Relaxed crystal structures

P4S5 (P21), relaxed in r2SCAN+rVV10:
{"group": "P2_1", "cell": {"a": 6.353, "b": 10.89, "c": 6.65, "beta": 111.35}, "sites": [["P", "2a", 0.0244, 0, 0.4504], ["P", "2a", 0.0423, 0.8927, 0.0006], ["P", "2a", 0.1827, 0.262, 0.9022], ["P", "2a", 0.2563, 0.5184, 0.0784], ["S", "2a", 0.1304, 0.3246, 0.5843], ["S", "2a", 0.2221, 0.6074, 0.7878], ["S", "2a", 0.2561, 0.9684, 0.2877], ["S", "2a", 0.3522, 0.6398, 0.3081], ["S", "2a", 0.4659, 0.3639, 0.127]]}

P4S5 (P21), relaxed in r2SCAN:
{"group": "P2_1", "cell": {"a": 6.563, "b": 11.17, "c": 6.894, "beta": 111.45}, "sites": [["P", "2a", 0.0205, 0, 0.4445], ["P", "2a", 0.0347, 0.8958, 0.0094], ["P", "2a", 0.1844, 0.2692, 0.8964], ["P", "2a", 0.2536, 0.5199, 0.0662], ["S", "2a", 0.1291, 0.3291, 0.5884], ["S", "2a", 0.2152, 0.607, 0.7839], ["S", "2a", 0.244, 0.9672, 0.2874], ["S", "2a", 0.346, 0.6361, 0.2903], ["S", "2a", 0.4585, 0.37, 0.108]]}
